Relaxed point defects in RuPAs (P21/c)

Each is one defect in a periodic cell, named by the atoms that it adds and removes. Nearby atoms may have rearranged, and its site needn't be the most stable one. Unless it was free, the lattice is the bulk crystal's, which may come from another functional.

As in place of one Ru atom (As25P24Ru23, charge +3), loosely relaxed in r2SCAN:
72
Lattice="-9.2312 0 5.1154 0.3278 6.0513 -10.291 0.3278 -6.0513 -10.291" pbc="T T T"
P 0.504 0.843 -16.908
Ru -3.3 -0.039 -16.745
As -0.995 -0.801 -16.322
As -4.063 0.789 -14.574
P -1.011 2.231 -14.586
Ru -1.748 0.034 -14.137
As -7.666 0.02 -13.961
As -2.515 -2.277 -13.772
P 0.396 -0.814 -13.685
P -5.36 -0.855 -13.59
P -2.589 0.816 -12.063
As 0.308 -3.808 -11.998
As -5.713 2.267 -11.986
As 0.337 2.262 -11.972
Ru -6.532 -0.03 -11.673
Ru -3.361 -3.074 -11.594
Ru -0.443 -0.034 -11.577
Ru -3.374 2.983 -11.596
P -7.243 -2.221 -11.15
As -4.127 -0.768 -11.234
P -1.22 3.856 -11.159
P -1.209 -2.212 -11.131
P -4.188 -3.841 -9.488
P -4.181 2.203 -9.494
As -1.283 -5.285 -9.446
As -7.307 0.773 -9.423
As -1.259 0.758 -9.418
Ru -8.069 -2.989 -9.046
Ru -2.014 -2.989 -9.009
Ru -4.95 0.035 -9.042
Ru -8.068 3.072 -9.034
Ru -2.017 3.082 -9.025
As -5.74 -2.253 -8.653
As -5.717 3.786 -8.645
P -2.805 -0.813 -8.549
P -2.785 5.248 -8.537
P -5.776 -5.257 -6.907
P -5.781 0.806 -6.941
As -2.855 -3.79 -6.835
As -2.85 2.259 -6.846
Ru -3.643 -0.037 -6.465
Ru -6.563 -3.086 -6.448
Ru -0.528 -3.043 -6.411
Ru -6.546 2.993 -6.437
Ru -0.497 2.987 -6.442
As -7.38 5.27 -6.172
As -7.338 -0.763 -6.094
As -1.299 -0.755 -6.053
P -4.398 -2.215 -6.001
P -4.384 3.832 -5.998
P -7.354 -3.642 -4.362
P -7.328 2.175 -4.369
As -4.42 0.752 -4.27
P -1.319 2.193 -4.342
Ru -5.221 -2.993 -3.884
Ru -8.128 0.039 -3.893
Ru -2.1 0.035 -3.892
Ru -5.188 3.039 -3.888
As -8.954 -2.233 -3.479
As -2.88 -2.242 -3.482
As -8.925 3.603 -3.504
P -5.973 -0.804 -3.402
P 0.072 -0.804 -3.417
P -8.966 0.799 -1.78
P -2.951 0.807 -1.772
As -6.018 2.247 -1.693
Ru -0.822 -0.041 -1.378
Ru -6.818 -0.036 -1.316
As -4.482 -0.772 -0.924
P -7.584 -2.202 -0.845
As -7.613 0.768 0.864
Ru -5.269 0.035 1.262

As in place of one Ru atom (As25P24Ru23, charge +2, atomic moments summing to 0.8 μB), loosely relaxed in r2SCAN:
72
Lattice="-9.2312 0 5.1154 0.3278 6.0513 -10.291 0.3278 -6.0513 -10.291" pbc="T T T"
P 0.532 0.849 -16.758
Ru -3.301 -0.039 -16.735
As -1.002 -0.811 -16.308
As -4.06 0.798 -14.566
P -1.017 2.239 -14.573
Ru -1.752 0.035 -14.126
As -7.694 0.05 -13.991
As -2.505 -2.287 -13.769
P 0.394 -0.812 -13.689
P -5.261 -0.861 -13.489
P -2.584 0.814 -12.057
As 0.32 -3.811 -12.007
As -5.724 2.266 -12.01
As 0.341 2.26 -11.971
Ru -6.588 -0.03 -11.776
Ru -3.356 -3.095 -11.589
Ru -0.436 -0.037 -11.578
Ru -3.384 2.979 -11.592
As -4.131 -0.778 -11.27
P -7.26 -2.226 -11.188
P -1.224 3.852 -11.163
P -1.202 -2.223 -11.133
As -1.243 -5.299 -9.467
P -4.18 -3.843 -9.482
As -7.331 0.777 -9.452
P -4.194 2.204 -9.491
As -1.263 0.751 -9.418
Ru -8.061 -2.982 -9.059
Ru -2.001 -3.001 -9.014
Ru -4.944 0.036 -9.02
Ru -8.073 3.09 -9.032
Ru -2.023 3.068 -9.026
As -5.735 -2.25 -8.654
P -2.812 -0.821 -8.565
As -5.725 3.789 -8.638
P -2.774 5.245 -8.537
P -5.783 0.81 -6.951
P -5.786 -5.257 -6.897
As -2.858 2.258 -6.851
As -2.851 -3.794 -6.84
Ru -3.638 -0.038 -6.472
Ru -6.563 -3.077 -6.449
Ru -0.532 -3.043 -6.397
Ru -6.553 2.996 -6.429
Ru -0.508 2.979 -6.445
As -7.334 -0.759 -6.094
As -1.301 -0.754 -6.063
As -7.403 5.28 -6.115
P -4.392 -2.213 -6.009
P -4.39 3.832 -5.993
P -7.351 -3.635 -4.358
P -7.324 2.178 -4.358
As -4.423 0.753 -4.283
P -1.314 2.19 -4.347
Ru -5.208 -2.976 -3.891
Ru -8.128 0.04 -3.886
Ru -2.106 0.035 -3.909
Ru -5.171 3.033 -3.881
As -8.955 -2.225 -3.471
As -2.883 -2.236 -3.477
As -8.932 3.617 -3.514
P -5.97 -0.796 -3.412
P 0.07 -0.798 -3.428
P -8.968 0.798 -1.785
P -2.957 0.796 -1.786
As -6.018 2.243 -1.699
Ru -0.834 -0.046 -1.411
Ru -6.817 -0.039 -1.314
As -4.485 -0.776 -0.919
P -7.587 -2.201 -0.845
As -7.609 0.773 0.862
Ru -5.266 0.034 1.274

As in place of one Ru atom (As25P24Ru23, charge +4, atomic moments summing to 0.8 μB), loosely relaxed in r2SCAN:
72
Lattice="-9.2312 0 5.1154 0.3278 6.0513 -10.291 0.3278 -6.0513 -10.291" pbc="T T T"
Ru -3.301 -0.037 -16.74
As -0.991 -0.8 -16.333
As -4.071 0.788 -14.571
P -1.009 2.228 -14.594
Ru -1.749 0.035 -14.151
As -7.687 0.031 -13.961
As -2.517 -2.275 -13.778
P 0.397 -0.818 -13.675
P -5.381 -0.861 -13.556
P -2.584 0.82 -12.06
As 0.307 -3.803 -11.998
As -5.701 2.267 -11.971
As 0.334 2.262 -11.974
P -8.686 0.846 -11.779
Ru -3.363 -3.067 -11.598
Ru -6.508 -0.03 -11.627
Ru -0.445 -0.034 -11.578
Ru -3.367 2.987 -11.594
As -4.108 -0.767 -11.209
P -1.219 3.855 -11.161
P -7.234 -2.221 -11.131
P -1.209 -2.211 -11.133
As -1.333 -5.281 -9.513
P -4.193 -3.838 -9.49
P -4.177 2.201 -9.491
As -7.295 0.771 -9.388
As -1.259 0.757 -9.415
Ru -8.07 -2.991 -9.039
Ru -2.014 -2.999 -9.016
Ru -4.947 0.032 -9.041
Ru -8.069 3.069 -9.035
Ru -2.016 3.084 -9.023
As -5.714 3.784 -8.651
As -5.739 -2.253 -8.646
As 0.27 -2.228 -8.597
P -2.8 -0.816 -8.546
P -2.79 5.242 -8.536
P -5.777 -5.255 -6.916
P -5.778 0.806 -6.937
As -2.851 -3.793 -6.838
As -2.848 2.262 -6.841
Ru -3.641 -0.036 -6.465
Ru -6.56 -3.088 -6.442
Ru -0.511 -3.058 -6.426
Ru -6.549 2.997 -6.44
Ru -0.493 2.994 -6.439
As -7.407 5.26 -6.222
As -7.338 -0.763 -6.093
As -1.298 -0.757 -6.056
P -4.391 -2.216 -5.994
P -4.388 3.838 -5.996
P -7.349 -3.627 -4.365
P -7.323 2.17 -4.38
As -4.422 0.754 -4.272
P -1.319 2.191 -4.341
Ru -5.22 -2.999 -3.878
Ru -8.128 0.043 -3.892
Ru -2.098 0.033 -3.897
Ru -5.206 3.055 -3.886
As -2.877 -2.244 -3.484
As -8.934 3.579 -3.503
P -5.972 -0.805 -3.4
P 0.07 -0.808 -3.436
P -8.965 0.801 -1.776
P -2.966 0.813 -1.791
As -6.021 2.25 -1.69
Ru -0.825 -0.038 -1.38
Ru -6.818 -0.037 -1.316
As -4.486 -0.771 -0.929
P -7.576 -2.205 -0.844
As -7.614 0.77 0.859
Ru -5.266 0.036 1.265

P in place of one Ru atom (As24P25Ru23, charge +1), loosely relaxed in r2SCAN:
72
Lattice="-9.2312 0 5.1154 0.3278 6.0513 -10.291 0.3278 -6.0513 -10.291" pbc="T T T"
P 0.399 0.818 -17.231
Ru -3.331 -0.044 -16.73
As -1.009 -0.792 -16.345
As -4.037 0.818 -14.57
P -1.009 2.222 -14.616
Ru -1.744 0.037 -14.158
P -7.269 -0.099 -14.055
As -2.517 -2.286 -13.773
P 0.4 -0.802 -13.695
P -5.306 -0.84 -13.574
P -2.599 0.814 -12.065
As 0.302 -3.805 -11.986
As -5.745 2.289 -11.985
As 0.326 2.266 -11.974
Ru -6.635 0.014 -11.68
Ru -3.377 -3.076 -11.59
Ru -0.458 -0.032 -11.583
Ru -3.389 2.984 -11.593
As -4.166 -0.764 -11.252
P -7.287 -2.195 -11.154
P -1.224 -2.211 -11.128
P -1.232 3.864 -11.15
P -4.19 -3.847 -9.482
P -4.194 2.211 -9.491
As -7.305 0.776 -9.445
As -1.257 0.764 -9.41
As -1.178 -5.297 -9.308
Ru -8.077 -2.988 -9.047
Ru -2.03 -2.985 -9.014
Ru -4.962 0.044 -9.041
Ru -8.088 3.071 -9.042
Ru -2.022 3.078 -9.025
As -5.746 -2.258 -8.648
P -2.808 -0.808 -8.56
As -5.742 3.788 -8.637
P -2.794 5.263 -8.544
P -5.82 -5.275 -6.905
P -5.804 0.812 -6.948
As -2.864 2.261 -6.852
As -2.88 -3.785 -6.844
Ru -3.657 -0.035 -6.471
Ru -6.58 -3.089 -6.44
Ru -0.552 -3.044 -6.436
Ru -6.566 2.981 -6.441
Ru -0.517 2.985 -6.449
As -7.348 -0.769 -6.093
As -1.313 -0.759 -6.055
As -7.426 5.295 -6.081
P -4.415 -2.205 -6.004
P -4.408 3.826 -5.995
P -7.343 2.17 -4.35
P -7.323 -3.764 -4.346
As -4.436 0.751 -4.273
P -1.326 2.191 -4.345
Ru -5.21 -2.978 -3.881
Ru -8.126 0.017 -3.898
Ru -2.117 0.039 -3.901
Ru -5.18 3.021 -3.872
As -8.944 -2.285 -3.505
As -2.877 -2.246 -3.48
As -8.895 3.673 -3.507
P -5.981 -0.804 -3.401
P 0.047 -0.798 -3.387
P -8.988 0.798 -1.801
P -2.958 0.803 -1.763
As -6.042 2.265 -1.687
Ru -0.848 -0.036 -1.378
Ru -6.847 -0.029 -1.306
As -4.495 -0.762 -0.917
P -7.619 -2.19 -0.85
As -7.634 0.766 0.875
Ru -5.289 0.033 1.268

P in place of one Ru atom (As24P25Ru23, charge +3), loosely relaxed in r2SCAN:
72
Lattice="-9.2312 0 5.1154 0.3278 6.0513 -10.291 0.3278 -6.0513 -10.291" pbc="T T T"
P 0.466 0.836 -17.053
Ru -3.302 -0.038 -16.742
As -0.997 -0.801 -16.328
As -4.06 0.797 -14.578
P -1.007 2.225 -14.6
Ru -1.753 0.034 -14.149
P -7.545 -0.007 -13.873
As -2.524 -2.274 -13.773
P -5.433 -0.843 -13.677
P 0.396 -0.811 -13.689
P -2.598 0.814 -12.062
As 0.31 -3.803 -11.988
As -5.712 2.276 -11.979
As 0.334 2.26 -11.976
Ru -6.545 -0.02 -11.681
Ru -3.366 -3.069 -11.593
Ru -0.45 -0.033 -11.581
Ru -3.373 2.986 -11.59
As -4.146 -0.767 -11.234
P -1.215 3.858 -11.153
P -7.248 -2.219 -11.145
P -1.214 -2.207 -11.13
P -4.185 -3.839 -9.485
P -4.174 2.206 -9.487
As -1.243 -5.284 -9.402
As -7.304 0.771 -9.434
As -1.25 0.762 -9.415
Ru -8.068 -2.99 -9.042
Ru -2.016 -2.981 -9.009
Ru -4.951 0.036 -9.046
Ru -8.069 3.067 -9.039
Ru -2.006 3.089 -9.024
As -5.74 -2.255 -8.644
P -2.804 -0.809 -8.553
As -5.717 3.786 -8.644
P -2.781 5.255 -8.539
P -5.781 -5.26 -6.905
P -5.787 0.8 -6.944
As -2.861 -3.784 -6.837
As -2.847 2.258 -6.847
Ru -3.644 -0.035 -6.463
Ru -6.568 -3.094 -6.437
Ru -0.53 -3.043 -6.425
Ru -6.551 2.993 -6.433
Ru -0.499 2.989 -6.437
As -7.394 5.259 -6.181
As -7.343 -0.768 -6.089
P -4.403 -2.212 -5.996
As -1.301 -0.756 -6.05
P -4.384 3.83 -6.001
P -7.338 2.181 -4.361
P -7.342 -3.715 -4.343
As -4.419 0.754 -4.267
P -1.321 2.196 -4.334
Ru -5.217 -2.995 -3.881
Ru -8.126 0.037 -3.894
Ru -2.095 0.035 -3.882
Ru -5.193 3.038 -3.893
As -8.938 -2.257 -3.489
As -2.875 -2.246 -3.478
As -8.906 3.652 -3.491
P -5.973 -0.806 -3.401
P 0.073 -0.805 -3.412
P -8.969 0.8 -1.781
P -2.944 0.809 -1.756
As -6.02 2.253 -1.692
Ru -0.813 -0.037 -1.355
Ru -6.821 -0.034 -1.312
As -4.481 -0.767 -0.919
P -7.59 -2.199 -0.847
As -7.615 0.769 0.865
Ru -5.271 0.037 1.268

P in place of one Ru atom (As24P25Ru23, charge -1), loosely relaxed in r2SCAN:
72
Lattice="-9.2312 0 5.1154 0.3278 6.0513 -10.291 0.3278 -6.0513 -10.291" pbc="T T T"
P 0.454 0.796 -17.172
Ru -3.319 -0.045 -16.744
As -0.991 -0.784 -16.32
As -4.038 0.81 -14.565
P -1 2.221 -14.601
P -7.332 -0.028 -14.169
Ru -1.745 0.041 -14.112
As -2.53 -2.273 -13.766
P 0.398 -0.81 -13.68
P -5.403 -0.801 -13.613
As 0.315 -3.802 -11.981
P -2.602 0.81 -12.048
As -5.723 2.285 -11.966
As 0.328 2.264 -11.964
Ru -3.378 -3.071 -11.588
Ru -6.567 0.011 -11.599
Ru -0.455 -0.036 -11.568
Ru -3.376 2.986 -11.588
As -4.175 -0.76 -11.229
P -7.279 -2.195 -11.148
P -1.216 -2.217 -11.119
P -1.223 3.856 -11.142
P -4.176 -3.849 -9.486
P -4.191 2.212 -9.488
As -7.3 0.772 -9.413
As -1.243 0.756 -9.395
As -1.132 -5.32 -9.302
Ru -8.076 -2.99 -9.04
Ru -2.021 -2.997 -9.014
Ru -4.957 0.039 -9.022
Ru -8.081 3.07 -9.034
Ru -2.022 3.058 -9.021
As -5.741 -2.262 -8.646
P -2.799 -0.817 -8.552
As -5.74 3.791 -8.642
P -2.777 5.256 -8.55
P -5.811 -5.273 -6.919
P -5.797 0.811 -6.928
As -2.861 -3.794 -6.839
As -2.859 2.263 -6.847
Ru -3.644 -0.036 -6.463
Ru -6.567 2.982 -6.452
Ru -6.564 -3.072 -6.448
Ru -0.529 -3.059 -6.419
Ru -0.512 2.977 -6.444
As -7.339 -0.773 -6.083
As -1.298 -0.765 -6.057
As -7.414 5.304 -6.122
P -4.395 -2.209 -6
P -4.404 3.831 -5.998
P -7.284 -3.76 -4.356
As -4.431 0.769 -4.269
P -7.36 2.169 -4.349
P -1.325 2.2 -4.345
Ru -5.196 -2.967 -3.881
Ru -8.116 0.004 -3.889
Ru -2.114 0.045 -3.91
Ru -5.191 3.045 -3.876
As -8.929 -2.297 -3.498
As -2.867 -2.245 -3.473
As -8.899 3.692 -3.503
P -5.968 -0.798 -3.398
P 0.053 -0.793 -3.392
P -8.98 0.799 -1.797
P -2.951 0.805 -1.764
As -6.045 2.272 -1.694
Ru -0.852 -0.04 -1.394
Ru -6.838 -0.03 -1.309
As -4.483 -0.76 -0.92
P -7.601 -2.195 -0.843
As -7.619 0.769 0.876
Ru -5.273 0.033 1.252

P in place of one Ru atom (As24P25Ru23, charge +2, atomic moments summing to 0.8 μB), loosely relaxed in r2SCAN:
72
Lattice="-9.2312 0 5.1154 0.3278 6.0513 -10.291 0.3278 -6.0513 -10.291" pbc="T T T"
P 0.418 0.825 -17.18
Ru -3.317 -0.041 -16.73
As -1.002 -0.795 -16.336
As -4.037 0.811 -14.569
P -1.005 2.224 -14.61
Ru -1.741 0.037 -14.154
P -7.334 -0.087 -13.991
As -2.511 -2.282 -13.77
P 0.403 -0.805 -13.69
P -5.334 -0.847 -13.599
P -2.593 0.815 -12.062
As 0.307 -3.801 -11.984
As -5.73 2.285 -11.979
As 0.33 2.266 -11.974
Ru -6.598 0.001 -11.677
Ru -3.369 -3.074 -11.589
Ru -0.45 -0.03 -11.578
Ru -3.38 2.986 -11.589
As -4.151 -0.764 -11.244
P -1.224 3.866 -11.152
P -7.267 -2.204 -11.146
P -1.218 -2.208 -11.126
P -4.186 -3.844 -9.481
P -4.181 2.213 -9.487
As -7.305 0.777 -9.442
As -1.251 0.766 -9.41
As -1.188 -5.287 -9.32
Ru -8.069 -2.987 -9.042
Ru -2.028 -2.978 -9.009
Ru -4.956 0.044 -9.047
Ru -8.078 3.071 -9.04
Ru -2.006 3.091 -9.024
As -5.74 -2.255 -8.647
P -2.805 -0.806 -8.554
As -5.73 3.789 -8.637
P -2.786 5.269 -8.541
P -5.8 -5.269 -6.901
P -5.794 0.806 -6.947
As -2.855 2.263 -6.85
As -2.872 -3.783 -6.84
Ru -3.649 -0.033 -6.467
Ru -6.57 -3.092 -6.437
Ru -0.542 -3.042 -6.432
Ru -6.559 2.988 -6.433
Ru -0.507 2.987 -6.442
As -7.342 -0.769 -6.091
As -1.306 -0.757 -6.051
As -7.418 5.277 -6.121
P -4.408 -2.206 -5.998
P -4.395 3.829 -5.995
P -7.323 2.167 -4.356
P -7.327 -3.739 -4.349
As -4.425 0.75 -4.267
P -1.319 2.192 -4.338
Ru -5.211 -2.987 -3.878
Ru -8.121 0.026 -3.895
Ru -2.105 0.038 -3.892
Ru -5.174 3.025 -3.876
As -8.945 -2.272 -3.497
As -2.873 -2.246 -3.478
As -8.892 3.642 -3.497
P -5.974 -0.806 -3.397
P 0.058 -0.798 -3.393
P -8.978 0.798 -1.789
P -2.948 0.806 -1.753
As -6.029 2.26 -1.686
Ru -0.833 -0.032 -1.362
Ru -6.834 -0.031 -1.305
As -4.485 -0.763 -0.914
P -7.606 -2.193 -0.847
As -7.625 0.768 0.874
Ru -5.282 0.034 1.273

P in place of one Ru atom (As24P25Ru23, charge +4, atomic moments summing to 0.7 μB), loosely relaxed in r2SCAN:
72
Lattice="-9.2312 0 5.1154 0.3278 6.0513 -10.291 0.3278 -6.0513 -10.291" pbc="T T T"
P 0.529 0.838 -16.988
Ru -3.302 -0.037 -16.745
As -0.994 -0.801 -16.338
As -4.069 0.793 -14.58
P -1.005 2.224 -14.602
Ru -1.753 0.034 -14.16
As -2.526 -2.271 -13.778
P -7.588 0.027 -13.823
P 0.397 -0.815 -13.681
P -5.447 -0.845 -13.624
P -2.592 0.818 -12.061
As 0.306 -3.801 -11.992
As -5.698 2.275 -11.965
As 0.334 2.26 -11.976
Ru -3.366 -3.063 -11.598
Ru -6.512 -0.026 -11.635
Ru -0.449 -0.033 -11.584
Ru -3.366 2.988 -11.594
As -4.121 -0.765 -11.207
P -1.215 3.853 -11.158
P -7.238 -2.222 -11.128
P -1.21 -2.207 -11.133
As -1.321 -5.279 -9.511
P -4.191 -3.837 -9.487
P -4.172 2.201 -9.487
As -7.291 0.767 -9.397
As -1.254 0.759 -9.415
Ru -8.072 -2.991 -9.037
Ru -2.01 -2.998 -9.017
Ru -4.945 0.032 -9.035
Ru -8.068 3.065 -9.039
Ru -2.009 3.089 -9.023
As -5.739 -2.255 -8.638
As -5.713 3.783 -8.648
P -2.799 -0.813 -8.548
P -2.788 5.246 -8.541
P -5.782 -5.261 -6.916
P -5.783 0.804 -6.936
As -2.851 -3.789 -6.839
As -2.848 2.261 -6.842
Ru -3.642 -0.036 -6.459
Ru -6.567 -3.099 -6.434
Ru -0.507 -3.058 -6.435
Ru -6.554 3 -6.435
Ru -0.496 2.997 -6.44
As -7.42 5.256 -6.225
As -7.341 -0.769 -6.09
As -1.298 -0.759 -6.055
P -4.397 -2.216 -5.993
P -4.389 3.838 -5.996
P -7.333 2.178 -4.371
P -7.342 -3.69 -4.346
As -4.421 0.756 -4.268
P -1.322 2.194 -4.338
Ru -5.218 -3.002 -3.878
Ru -8.129 0.042 -3.896
Ru -2.093 0.034 -3.89
Ru -5.214 3.056 -3.887
As -8.945 -2.247 -3.489
As -2.873 -2.247 -3.484
As -8.922 3.63 -3.494
P -5.974 -0.807 -3.401
P 0.074 -0.811 -3.433
P -8.967 0.803 -1.78
P -2.963 0.817 -1.783
As -6.022 2.254 -1.688
Ru -0.819 -0.038 -1.365
Ru -6.821 -0.034 -1.316
As -4.486 -0.769 -0.931
P -7.577 -2.202 -0.844
As -7.615 0.771 0.858
Ru -5.268 0.036 1.262
